Relaxed surfaces of Sr5Ta6O20 (P21)

Miller indices refer to the conventional cell with roughly a = 7.9 Å, b = 5.6 Å, c = 19.3 Å, beta = 95.9°. A slab's termination, or an adsorbate's site, needn't be the most stable one. Unless it was free, the lattice is the bulk crystal's, which may come from another functional.

A (111) slab (200 O, 50 Sr and 60 Ta atoms), relaxed in r2SCAN+rVV10 with the first 101 atoms held:
310
Lattice="9.7011 0 0 1.6806 19.9638 0 0 0 39.8902" pbc="T T F"
Ta 4.933 10.543 16.45
O 8.05 13.749 16.41
Sr 3.278 2.468 16.454
O 10.599 15.008 16.516
O 5.565 15.119 16.495
Ta 6.559 19.359 16.708
O 5.726 3.542 16.926
O 0.977 3.663 16.907
O 3.399 5.011 17.038
Sr 1.765 8.893 17.041
O 4.236 8.962 17.148
O 3.193 16.284 17.18
O 9.028 9.022 17.267
Ta 9.752 13.285 17.283
O 5.636 17.736 17.372
O 10.491 17.706 17.353
O 6.643 10.517 17.49
Ta 9.753 2.147 17.564
O 0.996 6.478 17.599
Sr 8.224 6.613 17.558
O 5.784 6.367 17.675
O 8.044 19.013 17.999
O 8.733 0.404 18.075
O 4.071 0.491 18.146
O 4.214 11.697 18.136
Ta 4.936 16.042 18.125
O 8.982 11.8 18.195
O 1.782 13.151 18.298
Ta 4.901 4.902 18.357
Sr 6.519 12.962 18.402
Sr 6.473 1.789 18.664
Ta 8.143 9.887 18.652
O 1.518 1.588 18.753
O 4.192 14.323 18.764
O 3.918 3.064 18.948
Ta 9.788 18.694 18.92
O 8.77 2.928 18.998
O 9.144 14.374 18.951
O 6.619 15.719 19.088
Sr 1.68 15.698 19.211
O 7.309 8.352 19.254
Sr 4.86 8.226 19.398
O 2.379 8.406 19.368
O 6.372 4.243 19.546
Ta 3.294 12.614 19.509
Ta 3.22 1.497 19.741
O 4.063 5.866 19.714
O 4.191 16.995 19.694
O 9.048 17.029 19.697
O 8.84 5.753 19.77
Sr 1.621 5.872 19.896
O 1.769 18.433 19.903
O 9.617 9.777 20.007
Sr 6.531 18.383 20.017
O 7.176 11.106 20.15
O 2.308 11.179 20.29
Ta 8.124 15.387 20.309
O 9.038 19.767 20.403
O 4.297 19.626 20.524
Ta 8.106 4.237 20.552
Sr 9.716 12.311 20.621
O 4.952 1.048 20.657
Ta 1.648 9.223 20.847
O 4.764 12.429 20.808
Sr 9.693 1.148 20.851
O 7.314 13.688 20.914
O 2.279 13.799 20.892
Ta 3.273 18.039 21.106
O 2.44 2.222 21.324
O 7.392 2.343 21.305
O 9.814 3.691 21.435
Sr 8.18 7.573 21.438
O 0.95 7.642 21.545
O 9.608 14.964 21.577
O 5.742 7.702 21.664
Ta 6.466 11.965 21.681
O 2.35 16.416 21.769
O 7.205 16.386 21.751
O 3.357 9.197 21.888
Ta 6.467 0.827 21.962
O 7.411 5.158 21.997
Sr 4.938 5.293 21.956
O 2.498 5.047 22.073
O 4.758 17.693 22.396
O 0.928 10.377 22.533
Ta 1.65 14.722 22.522
O 7.127 19.048 22.472
O 2.466 19.135 22.543
O 5.696 10.48 22.592
O 8.198 11.831 22.695
Ta 1.615 3.582 22.754
Sr 3.233 11.642 22.8
Ta 4.857 8.567 23.049
O 7.933 0.268 23.15
Sr 3.187 0.469 23.061
O 10.607 13.002 23.161
O 0.633 1.744 23.345
O 5.858 13.054 23.349
Ta 6.502 17.374 23.318
O 5.485 1.608 23.395
O 3.333 14.399 23.485
O 2.283 7.851 8.15
O 2.691 16.886 8.238
O 10.973 19.357 8.233
O 5.095 13.172 8.462
O 6.309 10.415 8.653
Sr 4.58 8.764 8.826
Sr 3.858 15.091 9.151
Ta 1.85 18.088 9.294
O 3.11 1.632 9.581
O 1.109 5.207 9.622
Ta 5.537 11.8 9.552
O 5.483 2.905 9.744
Sr 3.387 4.001 9.652
Ta 1.842 6.974 9.658
O 1.483 14.165 9.743
O 10.061 16.82 9.799
O 4.032 10.815 10.14
O 8.124 4.693 10.282
O 3.594 6.688 10.297
O 5.726 16.573 10.268
Ta 4.754 1.326 10.426
O 3.472 18.49 10.365
Sr 8.268 18.263 10.558
O 6.094 19.324 10.585
O 9.228 10.979 10.673
O 0.945 8.047 10.816
O 5.813 8.074 10.792
Ta 10.082 15.165 10.808
Sr 1.922 11.935 10.897
O 6.664 0.849 11.046
Ta 9.664 4.181 11.037
O 10.688 19.424 11.022
Sr 8.254 8.668 11.051
O 6.551 12.304 11.095
Sr 1.503 0.856 11.238
O 8.797 13.81 11.219
O 3.933 13.789 11.357
Ta 4.991 17.88 11.39
O 9.108 2.4 11.554
O 1.943 3.523 11.627
Ta 5.035 6.698 11.848
Sr 6.574 3.56 11.934
Sr 6.571 14.854 11.865
O 4.335 4.827 12.026
Ta 8.347 11.875 12.009
O 4.268 2.026 12.053
O 8.75 16.325 12.108
Ta 8.124 0.56 12.268
O 1.544 15.143 12.253
O 4.078 16.417 12.372
O 9.41 5.026 12.645
O 6.666 6.162 12.619
Sr 5.02 10.223 12.635
O 7.525 10.326 12.693
O 6.498 17.604 12.738
O 2.589 10.419 12.828
Ta 3.391 14.655 12.928
O 4.153 19.157 12.944
Ta 3.235 3.43 13.143
O 4.21 7.707 13.1
O 9.986 12.007 13.06
O 8.945 19.02 13.089
O 8.935 7.719 13.217
Sr 1.658 8.043 13.266
O 9.706 0.511 13.519
O 7.317 1.812 13.699
O 7.516 13.065 13.679
O 2.301 1.877 13.835
O 2.588 13.107 13.792
Ta 8.183 17.308 13.756
O 5.084 14.425 13.895
Ta 8.197 6.198 14.033
Sr 9.78 14.349 14.136
Sr 9.711 3.057 14.333
Ta 1.748 11.276 14.3
O 4.787 3.193 14.359
O 2.3 4.466 14.412
O 7.418 15.637 14.416
Ta 1.703 0.017 14.502
O 7.329 4.361 14.477
O 2.748 15.651 14.65
O 9.886 16.964 14.683
O 0.831 9.733 14.809
Sr 4.965 17.041 14.809
O 5.599 9.713 14.916
Sr 8.087 9.577 15.035
Ta 6.581 13.925 15.134
O 9.61 5.666 15.241
O 2.586 18.367 15.224
Ta 6.489 2.819 15.318
O 7.282 7.196 15.29
O 7.442 18.29 15.292
O 2.409 7.109 15.382
O 5.029 19.769 15.521
Sr 4.864 7.184 15.578
O 3.18 11.074 15.612
Sr 9.832 19.724 15.63
O 10.453 12.43 15.723
O 5.591 12.465 15.851
Ta 1.705 16.704 15.943
O 5.857 1.01 16.034
O 0.883 1.117 15.991
Ta 1.705 5.563 16.189
O 8.203 2.388 16.253
Sr 3.31 13.663 16.278
O 3.978 7.05 23.681
Sr 8.131 14.355 23.667
O 8.772 6.985 23.767
O 3.064 2.91 23.924
Sr 1.525 6.86 23.906
Ta 9.695 11.287 23.936
O 5.876 15.646 24.012
O 10.6 15.725 24.028
O 0.753 4.494 24.122
Ta 9.666 0.197 24.183
O 5.482 4.434 24.175
Sr 7.982 4.485 24.338
O 6.367 8.464 24.318
O 8.197 17.163 24.317
Sr 3.203 17.15 24.351
O 3.994 9.821 24.561
O 8.724 9.778 24.631
Ta 4.881 14.103 24.753
O 5.739 18.388 24.788
Ta 4.846 2.85 24.962
Sr 6.411 11.042 25.009
O 10.674 18.374 25.016
O 1.52 11.037 25.095
O 3.352 19.745 25.051
Ta 8.039 7.866 25.203
O 8.648 12.325 25.331
O 3.975 12.387 25.314
Sr 8.093 19.731 25.276
O 4.171 0.969 25.55
Ta 9.647 16.756 25.568
O 8.965 1.085 25.683
O 6.567 2.382 25.752
Sr 4.691 6.118 25.856
O 7.211 6.348 25.936
O 3.99 15.366 25.906
O 6.318 13.62 25.998
Ta 3.218 10.737 26.093
O 8.792 15.026 26.063
Sr 1.575 3.377 26.262
O 2.167 6.114 26.337
O 9.693 7.855 26.303
O 4.072 3.686 26.429
O 8.842 3.802 26.535
Ta 4.952 19.535 26.507
O 1.508 16.236 26.695
O 2.496 8.936 26.752
O 7.228 9.083 26.875
O 3.757 17.917 26.884
Ta 8.092 13.518 27.04
Sr 9.653 10.482 27.085
O 8.941 17.678 27.075
Ta 7.984 2.275 27.231
O 4.8 10.545 27.289
Sr 1.698 19.403 27.403
Ta 1.569 7.423 27.492
Ta 3.218 16.163 27.521
O 7.28 0.371 27.576
O 2.36 0.68 27.644
O 2.195 11.412 27.628
O 6.502 19.053 27.567
O 9.747 12.892 27.825
O 7.122 11.755 27.869
Sr 7.786 5.354 28.067
O 3.058 14.266 28.13
O 5.298 5.687 28.211
O 9.562 1.818 28.298
Ta 6.489 9.994 28.266
O 5.035 15.991 28.383
O 6.943 3.13 28.473
O 7.524 14.472 28.495
O 1.979 3.74 28.617
O 9.868 6.507 28.737
Sr 4.514 3.262 28.785
O 10.402 8.953 28.843
Ta 8.135 19.102 28.779
O 3.047 7.25 28.862
Ta 1.824 13.081 28.892
Sr 5.277 13.536 29.098
Sr 9.472 15.995 29.097
O 2.359 16.91 29.131
O 5.216 8.947 29.385
Sr 2.946 9.853 29.368
Ta 5.064 6.945 29.528
O 7.903 9.663 29.53
O 10.028 18.644 29.546
Ta 1.29 2.304 29.665
O 7.134 7.068 29.71
O 7.441 17.408 29.714
Ta 8.953 7.982 29.766
O 5.701 0.253 29.969
O 3.047 12.19 29.979
O 10.637 14.156 30.03
Ta 5.677 16.707 29.957
O 1.084 0.245 30.293
O 3.064 2.155 30.385
Ta 2.155 18.405 30.419
Sr 1.736 5.53 30.494
O 4.385 17.95 30.568
O 0.525 3.395 30.863
O 4.364 6.04 30.908
O 5.695 15.212 30.917
Sr 3.605 0.141 31.173
O 9.726 7.601 31.308
O 1.768 17.95 32.043

A (21-2) slab (160 O, 40 Sr and 48 Ta atoms), relaxed in r2SCAN+rVV10 with the first 109 atoms held:
248
Lattice="13.7746 0 0 3.3875 19.726 0 0 0 29.1287" pbc="T T F"
O 6.027 7.387 11.886
O 9.312 17.126 11.946
O 16.262 17.136 12.026
O 10.502 3.307 12.111
O 12.584 7.43 12.112
O 3.667 3.319 12.198
O 14.984 9.046 12.338
Ta 3.563 12.781 12.286
Ta 10.452 12.786 12.288
O 4.807 18.7 12.375
O 8.202 9.071 12.493
Sr 5.855 4.894 12.644
Ta 9.287 4.903 12.619
Sr 14.004 11.396 12.56
O 9.178 14.508 12.573
O 11.386 18.745 12.586
Ta 2.428 4.909 12.654
Sr 12.726 4.882 12.657
Sr 6.959 11.459 12.655
O 10.38 0.567 12.806
O 16.232 14.56 12.836
O 3.64 0.607 12.997
O 1.119 6.219 13.102
Sr 10.564 9.424 13.065
Ta 8.103 15.956 13.147
O 5.992 2.118 13.246
Sr 3.521 9.414 13.182
Sr 4.667 15.973 13.165
Sr 11.539 15.99 13.173
Ta 15.014 15.963 13.186
O 8.115 6.256 13.279
O 9.325 11.696 13.268
O 2.531 11.711 13.41
O 13.729 17.593 13.381
O 12.572 2.179 13.452
Ta 7.011 8.077 13.486
Ta 13.897 8.071 13.485
O 1.137 3.579 13.604
O 4.84 13.42 13.689
O 5.881 9.518 13.827
O 7.102 17.68 13.751
O 11.398 13.49 13.91
O 8.291 3.664 13.969
O 12.869 9.531 13.964
Ta 5.803 19.149 14.009
Sr 9.255 19.134 14.023
Ta 12.705 19.153 14.03
O 10.584 5.117 14.139
O 13.698 15.036 14.211
O 1.185 0.93 14.375
O 3.378 5.142 14.363
O 6.943 15.07 14.372
O 8.204 0.972 14.577
O 5.72 6.708 14.56
O 9.399 16.49 14.59
O 12.802 6.757 14.804
O 15.967 16.574 14.798
Ta 6.988 2.504 14.896
Sr 10.441 2.523 14.901
Ta 13.891 2.508 14.916
O 13.793 12.191 14.874
O 15.173 8.182 15.02
O 7.017 12.214 15.025
O 4.684 17.921 15.081
O 5.874 4.102 15.246
O 7.955 8.225 15.246
O 11.634 17.93 15.16
O 12.814 4.113 15.332
Ta 5.824 13.581 15.422
Ta 12.71 13.575 15.421
O 10.356 9.841 15.472
O 13.953 19.495 15.509
O 3.574 9.866 15.627
Sr 9.376 12.19 15.694
O 4.55 15.302 15.707
O 6.758 19.54 15.72
Sr 1.227 5.688 15.778
Ta 4.659 5.698 15.753
Sr 8.097 5.677 15.792
Ta 11.575 5.703 15.789
Sr 2.33 12.254 15.789
O 5.751 1.362 15.94
O 11.604 15.355 15.97
O 12.787 1.402 16.132
O 10.266 7.014 16.236
Sr 5.935 10.219 16.199
Sr 12.667 10.209 16.316
Ta 3.475 16.751 16.282
Sr 6.91 16.785 16.307
Ta 10.386 16.758 16.321
Sr 13.813 16.768 16.299
O 1.364 2.913 16.38
O 3.487 7.051 16.413
O 4.697 12.491 16.402
O 11.677 12.506 16.544
O 9.101 18.388 16.515
O 7.943 2.974 16.587
Ta 2.383 8.871 16.62
Ta 9.269 8.866 16.62
O 10.283 4.373 16.738
O 13.987 14.215 16.823
O 16.248 18.475 16.885
O 15.027 10.313 16.962
O 6.77 14.285 17.044
Ta 11.562 0.217 17.143
O 3.663 4.459 17.103
O 8.241 10.326 17.098
Sr 1.239 0.203 17.158
Ta 4.689 0.222 17.164
Sr 5.507 0.1 7.7
O 7.791 0.881 7.774
O 6.542 19.277 7.826
O 3.979 2.101 8.02
O 12.59 3.704 8.046
O 9.089 11.529 8.08
O 2.644 11.833 8.32
O 1.181 5.36 8.527
O 8.399 3.407 8.583
Ta 2.617 1.037 8.738
O 11.402 14.729 8.735
O 1.369 2.572 8.988
O 3.603 6.689 8.969
O 10.31 6.673 9.025
O 7.229 14.315 8.959
O 14.244 14.224 9.054
Sr 3.397 4.303 9.168
Sr 10.643 4.312 9.151
Ta 8.144 12.502 9.229
Ta 8.711 1.337 9.28
Ta 13.865 4.09 9.259
O 12.821 8.331 9.338
O 5.99 8.432 9.322
Ta 15.023 12.461 9.288
O 9.531 17.97 9.254
Sr 4.646 10.474 9.387
Sr 11.477 10.456 9.382
O 6.086 5.484 9.619
O 16.006 17.838 9.566
O 13.747 11.254 9.692
Ta 7.007 3.841 9.792
Sr 9.45 15.651 9.771
O 4.802 16.596 9.772
O 4.493 19.696 9.757
O 10.564 1.51 9.957
Sr 1.338 7.334 9.995
O 6.883 11.481 10.023
O 11.928 19.293 10.017
Ta 12.609 15.065 10.05
Ta 5.852 15.167 10.093
Sr 16.172 15.537 10.082
O 12.686 5.513 10.179
Ta 4.781 7.328 10.226
Sr 8.259 7.655 10.244
Ta 11.614 7.268 10.251
O 5.394 3.003 10.376
O 3.406 1.12 10.463
O 9.387 12.887 10.549
O 7.658 2.054 10.587
O 11.718 16.679 10.597
O 3.646 8.742 10.733
O 10.45 8.771 10.693
O 4.55 14.084 10.807
Ta 3.457 18.558 10.775
O 12.906 2.87 10.851
O 15.838 12.759 10.942
Ta 10.357 18.483 10.865
Sr 13.958 18.373 11.001
O 1.448 4.401 11.072
O 7.947 4.578 11.228
O 5.844 0.175 11.295
O 12.703 0.164 11.43
O 11.865 14.028 11.362
O 14.104 15.738 11.361
O 10.296 6.004 11.54
O 6.787 15.696 11.579
Sr 1.26 1.821 11.741
Ta 11.581 1.799 11.701
O 3.708 5.963 11.662
O 4.6 11.4 11.667
Ta 4.682 1.743 11.812
O 11.545 11.383 11.754
O 5.911 6.363 17.299
O 9.114 15.724 17.317
O 16.222 15.727 17.42
O 10.389 1.738 17.477
O 12.587 5.815 17.576
O 3.323 1.59 17.742
O 14.568 7.792 17.705
O 4.781 17.235 17.815
O 10.918 8.976 17.903
O 11.412 17.244 17.895
O 9.138 12.806 18.034
Ta 9.215 3.078 18.131
Ta 2.564 3.192 18.119
O 2.382 12.823 18.134
O 13.836 18.8 18.163
O 8.472 7.732 18.26
O 7.03 18.771 18.33
O 3.315 8.811 18.41
O 8.023 5.058 18.563
O 5.485 10.969 18.602
Ta 15.05 14.339 18.637
O 5.76 0.891 18.652
Ta 8.108 14.245 18.654
Sr 10.305 5.992 18.835
Ta 6.922 6.625 18.829
Ta 13.691 6.646 18.792
Sr 4.654 13.61 18.761
Sr 11.603 14.182 18.821
O 13.987 16.109 18.773
O 12.562 0.708 18.867
Sr 3.658 6.143 19.053
O 7.067 16.149 19.138
O 1.004 2.588 19.183
O 1.261 5.493 19.16
O 8.216 2.01 19.27
O 12.874 10.41 19.374
Sr 8.088 11.089 19.422
Ta 5.817 17.521 19.379
O 10.335 3.764 19.467
Ta 4.639 9.636 19.491
Sr 15.127 11.218 19.525
O 13.819 13.285 19.549
Sr 6.031 3.39 19.607
O 3.557 3.752 19.567
O 6.033 8.34 19.643
Ta 11.531 9.25 19.628
O 6.928 13.207 19.648
Ta 12.849 17.506 19.592
Sr 9.556 16.971 19.721
O 4.645 19.37 19.736
Sr 16.23 17.186 19.84
O 9.403 14.665 19.907
O 2.559 14.814 19.898
Ta 13.924 1.135 20.045
O 12.371 7.461 19.999
O 5.856 5.768 20.069
O 11.74 19.128 20.154
Ta 6.718 0.432 20.268
Sr 10.447 0.862 20.422
O 11.802 16.25 20.401
O 10.123 9.932 20.512
O 4.769 16.871 20.677
O 14.186 18.137 20.739
O 3.618 10.367 20.778
O 8.954 18.912 20.885
O 6.513 1.851 21.364
O 12.932 1.311 21.518

A (10-1) slab (80 O, 20 Sr and 24 Ta atoms), relaxed in r2SCAN+rVV10 with the first 56 atoms held:
124
Lattice="5.6459 0 0 0 20.0148 0 0 0 30.2287" pbc="T T F"
Sr 2.664 9.875 11.971
Sr 2.639 16.532 11.975
O 0.012 16.706 12.026
O 1.14 3.891 12.137
O 4.031 3.719 12.377
O 3.926 11.97 12.539
Ta 2.633 5.249 12.585
O 1.219 12.018 12.741
O 1.228 6.494 12.831
O 2.47 19.244 12.811
Ta 2.606 13.199 13.009
O 4.139 6.319 13.052
O 4.068 14.766 13.325
Ta 5.43 7.975 13.452
Sr 2.622 1.922 13.645
O 1.33 14.806 13.612
O 0.022 1.944 13.651
O 1.098 9.24 13.754
Ta 5.459 15.942 13.831
O 4.039 9.12 13.903
O 3.957 17.309 14.224
O 2.447 4.503 14.443
Sr 5.481 4.634 14.482
Sr 5.296 11.27 14.476
O 1.204 17.331 14.525
Ta 2.624 18.696 14.693
O 4.057 0.016 14.992
O 2.831 12.894 14.976
O 1.234 19.999 15.237
O 0.008 7.121 15.253
Ta 5.447 1.319 15.536
O 4.027 2.683 15.703
Sr 2.658 15.381 15.746
Sr 2.473 8.745 15.753
O 5.27 15.512 15.785
O 1.134 2.705 16.005
O 1.216 10.894 16.325
Ta 2.636 4.072 16.398
O 3.921 10.775 16.475
O 4.153 5.208 16.617
O 2.845 18.071 16.577
Sr 5.445 18.093 16.584
Ta 2.607 12.04 16.776
O 1.245 5.248 16.904
Ta 5.429 6.815 17.219
O 1.316 13.696 17.177
O 5.293 0.771 17.417
O 4.051 13.52 17.398
O 4.042 7.997 17.487
Ta 5.456 14.766 17.644
O 1.103 8.045 17.69
O 1.208 16.295 17.852
O 3.963 16.123 18.092
O 2.835 3.308 18.202
Sr 5.462 3.483 18.254
Sr 5.487 10.14 18.258
O 5.506 2.36 7.263
O 0.291 9.648 7.763
O 3.795 4.954 7.876
Ta 5.331 3.91 8.158
O 1.144 5.08 8.253
Sr 2.341 11.079 8.256
O 5.245 18.095 8.346
Sr 2.703 17.865 8.365
O 1.176 13.234 8.79
O 3.815 13.191 8.796
Ta 2.675 6.31 8.926
O 2.861 0.19 9.025
Sr 5.406 0.507 8.973
O 4.141 7.455 9
O 1.323 7.523 9.348
Ta 5.485 9.142 9.444
Ta 2.518 14.334 9.379
O 1.303 16.04 9.383
O 3.96 15.922 9.612
O 4.017 10.269 9.809
O 5.221 3.277 9.91
Ta 5.431 17.161 9.991
O 1.088 10.354 10.199
O 1.219 18.56 10.392
O 2.873 5.555 10.617
Sr 5.369 12.345 10.588
O 3.929 18.376 10.66
Sr 5.488 5.963 10.798
Ta 2.623 19.859 10.879
O 1.195 1.249 11.156
O 2.429 14.066 11.216
O 4.055 1.149 11.404
O 5.259 8.259 11.513
Ta 5.446 2.473 11.784
Ta 2.623 17.541 18.445
O 2.436 11.756 18.716
O 1.232 18.865 18.825
O 5.252 5.949 19.013
O 4.018 18.766 19.073
Ta 5.446 0.156 19.35
Sr 2.665 14.052 19.431
O 1.106 1.639 19.569
Sr 2.546 7.67 19.641
O 0.05 14.46 19.612
O 4.042 1.455 19.837
O 3.911 9.661 20.03
Ta 2.608 2.854 20.238
O 2.398 16.738 20.319
O 1.194 9.746 20.42
O 1.137 4.093 20.617
O 4.126 3.975 20.846
Ta 5.341 5.681 20.85
Ta 2.662 10.873 20.785
O 4.146 12.492 20.88
O 1.318 12.559 21.229
O 0.038 19.825 21.203
Ta 5.498 13.705 21.303
Sr 2.583 19.508 21.255
O 0.992 6.824 21.432
O 3.999 6.781 21.438
O 2.422 1.92 21.883
Sr 5.526 2.149 21.863
Sr 5.164 8.935 21.972
O 3.967 14.935 21.975
Ta 2.508 16.105 22.07
O 0.972 15.06 22.352
O 3.114 10.367 22.466
O 2.683 17.655 22.965

A (12-2) slab (160 O, 40 Sr and 48 Ta atoms), relaxed in r2SCAN+rVV10 with the first 121 atoms held:
248
Lattice="16.7576 0 0 -3.7608 19.6783 0 0 0 28.8299" pbc="T T F"
Sr 3.705 3.058 11.912
Ta 5.543 6.032 11.901
O 3.095 9.67 12.039
O 4.671 16.875 12.035
O 6.047 1.565 12.112
O 11.682 9.726 12.104
O 6.95 15.407 12.053
O 14.186 1.437 12.244
O 1.452 7.213 12.179
O 9.623 7.327 12.156
O -1.67 15.476 12.236
O 16.684 0.042 12.363
Ta -0.983 10.911 12.406
Sr 0.885 13.857 12.469
Ta 2.727 16.807 12.491
Ta 10.197 2.932 12.551
Sr 5.495 9.413 12.596
O 3.762 5.549 12.685
O 9.333 13.99 12.691
O 6.177 4.17 12.794
Sr 12.022 7.28 12.759
O 7.05 18.137 12.79
O 14.338 4.03 12.936
O 3.073 12.449 12.865
O 11.729 12.55 12.883
O -1.557 18.158 12.879
O 0.83 16.653 12.985
Ta 7.429 13.688 13.101
Ta 11.13 19.498 13.137
Sr -0.015 2.762 13.188
Ta 1.832 5.723 13.193
O 8.428 2.542 13.326
O -0.458 9.348 13.274
O 13.996 10.985 13.324
O 10.904 1.154 13.379
O 2.236 1.254 13.433
O 6.067 7.007 13.382
O 3.143 15.093 13.386
O 11.809 15.191 13.379
O 14.317 6.898 13.532
O 7.792 9.41 13.464
O -0.087 5.339 13.611
O 5.488 13.733 13.62
Ta 12.063 10.602 13.698
Ta 6.525 2.62 13.824
Sr 13.937 13.553 13.782
Ta -0.963 16.494 13.775
Sr 0.881 19.358 13.79
O 9.336 19.33 14
Sr 1.843 9.094 14.072
O -0.338 12.143 14.066
O 11.714 17.858 14.08
O 10.827 3.722 14.17
O 2.172 3.84 14.207
Sr 8.375 6.886 14.215
O 10.145 10.746 14.243
O 3.103 17.813 14.154
O 4.583 2.344 14.269
O 7.822 12.223 14.259
Ta 3.671 13.374 14.405
Sr 5.547 16.319 14.419
Ta 7.392 19.183 14.438
Sr 13.035 2.429 14.494
Ta 14.873 5.404 14.484
O 12.425 9.042 14.621
O -0.477 14.779 14.636
O -2.757 16.247 14.618
O 15.377 0.937 14.694
O 2.196 6.699 14.738
O 4.254 9.098 14.687
O 6.758 0.809 14.827
O 10.782 6.584 14.761
O 7.66 14.847 14.818
O 5.495 19.092 14.946
Ta 8.346 10.283 14.988
Ta 2.769 2.304 15.134
Sr 10.215 13.229 15.052
Ta 12.056 16.179 15.074
Sr 14.825 8.785 15.179
O 13.092 4.921 15.268
Sr 4.594 6.651 15.341
O 1.905 13.362 15.274
O 15.507 3.542 15.377
O 12.403 11.821 15.448
O -0.378 17.508 15.373
O 6.91 3.401 15.518
O 4.301 11.922 15.466
O 7.773 17.53 15.462
O 10.16 16.025 15.568
Ta 0.002 13.06 15.683
Ta 3.702 18.87 15.719
Sr 9.315 2.134 15.77
Ta 11.162 5.095 15.775
O 1 1.914 15.908
O 8.872 8.72 15.857
O 6.568 10.357 15.906
O 3.476 0.526 15.962
O 11.566 0.626 16.015
O 15.397 6.379 15.965
O 0.364 8.782 16.047
O 12.473 14.465 15.968
O 4.381 14.563 15.962
O 6.89 6.27 16.114
O 9.243 4.71 16.193
O -1.939 13.105 16.203
Ta 4.636 9.974 16.28
Ta 15.855 1.991 16.407
Sr 6.509 12.925 16.365
Ta 8.367 15.866 16.357
Sr 10.211 18.729 16.373
O 8.991 11.515 16.649
O 1.908 18.702 16.583
Sr 11.173 8.466 16.655
O 4.286 17.23 16.662
O 12.432 17.185 16.737
O 3.4 3.094 16.753
O 11.502 3.212 16.79
Sr 0.947 6.258 16.798
O 2.718 10.118 16.826
O 0.394 11.595 16.842
O 13.913 1.715 16.852
O 0.958 13.192 7.739
O 2.306 15.654 8.159
O 9.536 15.866 8.547
O 1.073 4.018 8.567
O 5.482 9.658 8.581
O 8.942 2.468 8.68
O 6.923 12.295 8.652
O -2.356 12.948 9.041
Ta 1.394 14.295 8.997
Sr 11.254 3.457 9.054
O 11.165 1.012 9.207
O 9.078 6.753 9.154
Sr 6.911 7.834 9.214
Sr 3.621 17.191 9.276
Sr 8.112 14.158 9.54
O 11.765 17.58 9.501
O 7.154 0.505 9.556
Ta 9.36 0.826 9.553
O 13.546 3.487 9.586
O 2.208 10.272 9.557
Ta 6.105 11.013 9.634
O 5.783 15.85 9.749
Ta 10.081 16.982 9.844
O 4.948 2.242 9.942
O -0.282 14.728 9.939
O 5.653 18.613 10.035
Ta 0.816 3.314 10.146
Sr 2.785 8.176 10.17
Sr 7.302 3.279 10.254
O 2.384 13.136 10.288
O 8.184 17.547 10.334
O 10.214 12.873 10.44
Ta -2.017 13.958 10.394
Ta 5.589 0.575 10.613
O 11.526 5.975 10.593
O 7.265 9.839 10.601
O 1.539 1.633 10.671
O 6.953 5.69 10.707
Ta 9.721 6.147 10.743
O 4.623 11.551 10.722
O 15.845 3.247 10.861
O 4.943 7.451 10.853
O 2.502 15.769 10.915
O -1.486 9.863 10.996
Ta 2.592 11.272 11.004
O 12.873 14.4 10.958
O 10.504 15.723 11.147
Ta 6.445 17.002 11.082
O 9.456 1.614 11.215
Sr 4.527 14.163 11.217
Sr 12.088 0.04 11.347
O 3.655 0.204 11.322
Ta 13.898 3.105 11.318
O 9.452 4.287 11.332
O 1.609 4.371 11.503
O 7.188 12.629 11.547
O 2.228 18.509 11.45
O 11.953 2.969 11.645
Sr 9.278 10.857 11.609
Sr -0.955 7.728 11.657
Ta 11.064 13.919 11.675
Sr 12.749 16.823 11.722
O 10.504 18.543 11.651
O 0.835 11.366 11.828
O -1.488 12.786 11.77
Ta 1.861 0.128 12.026
Sr -1.392 15.807 16.721
Ta 13.017 12.867 16.826
O 6.631 15.466 17.091
Ta 0.114 18.706 17.127
O 7.917 0.406 17.161
Sr 5.85 1.687 17.213
Ta 7.546 4.8 17.204
O 11.722 6.073 17.263
O 8.916 14.083 17.345
O 16.17 0.45 17.43
O 3.273 6.024 17.381
Ta 0.909 9.84 17.403
O 0.138 14.065 17.405
O 13.204 9.433 17.527
O 5.01 8.646 17.55
Sr 2.713 13.205 17.569
O -1.898 18.354 17.569
Sr 7.404 8.071 17.666
O 9.047 16.999 17.652
Ta 12.118 1.789 17.779
Sr 13.745 4.624 17.777
Ta 4.877 15.501 17.839
O 5.616 4.267 17.857
O 8.067 3.074 18.013
O 16.079 3.338 18.011
O 11.468 12.563 17.989
Ta 9.545 12.522 18.119
O 0.227 16.984 18.153
Ta 3.801 4.477 18.298
O 4.94 13.625 18.298
O 2.829 15.41 18.255
O -0.848 9.783 18.388
Ta 13.384 17.574 18.37
O 3.952 0.286 18.478
O 7.962 5.988 18.506
O 14.002 12.187 18.58
Sr 1.54 0.89 18.67
O 10.546 1.195 18.693
Ta 14.159 10.301 18.8
O -2.73 15.873 18.834
O 1.464 8.717 18.885
O 12.921 2.803 19.031
O 2.1 3.583 19.021
O -0.001 6.004 19.155
Sr 3.603 7.621 19.246
Sr 4.379 18.619 19.195
Ta 1.555 16.267 19.305
O 5.226 16.437 19.338
Ta 0.317 4.143 19.402
Ta 9.074 2.253 19.472
O 8.76 11.832 19.537
Sr -1.19 14.134 19.521
O 13.155 18.691 19.75
O 3.952 5.422 19.858
O 2.353 17.636 20.125
Sr -0.529 8.083 20.181
O 7.995 1.084 20.315
O 14.165 9.45 20.401
O 0.718 15.032 20.402
O 9.651 3.473 20.579
O -0.21 3.61 20.972
